Relaxed surfaces of LiCuGe (P4/nmm)

Miller indices refer to the conventional cell with roughly a = 3.9 Å, c = 5.9 Å. A slab's termination, or an adsorbate's site, needn't be the most stable one. Unless it was free, the lattice is the bulk crystal's, which may come from another functional.

A (001) slab (6 Cu, 6 Ge and 6 Li atoms), relaxed in r2SCAN:
18
Lattice="3.976 0 0 0 3.976 0 0 0 29.893" pbc="T T F"
Li 2.982 2.982 7.199
Ge 0.994 0.994 7.61
Cu 2.982 0.994 8.97
Cu 0.994 2.982 8.97
Ge 2.982 2.982 10.349
Li 0.994 0.994 10.832
Li 2.982 2.982 13.06
Ge 0.994 0.994 13.559
Cu 2.982 0.994 14.946
Cu 0.994 2.982 14.946
Ge 2.982 2.982 16.333
Li 0.994 0.994 16.833
Li 2.982 2.982 19.061
Ge 0.994 0.994 19.544
Cu 2.982 0.994 20.923
Cu 0.994 2.982 20.923
Ge 2.982 2.982 22.283
Li 0.994 0.994 22.694
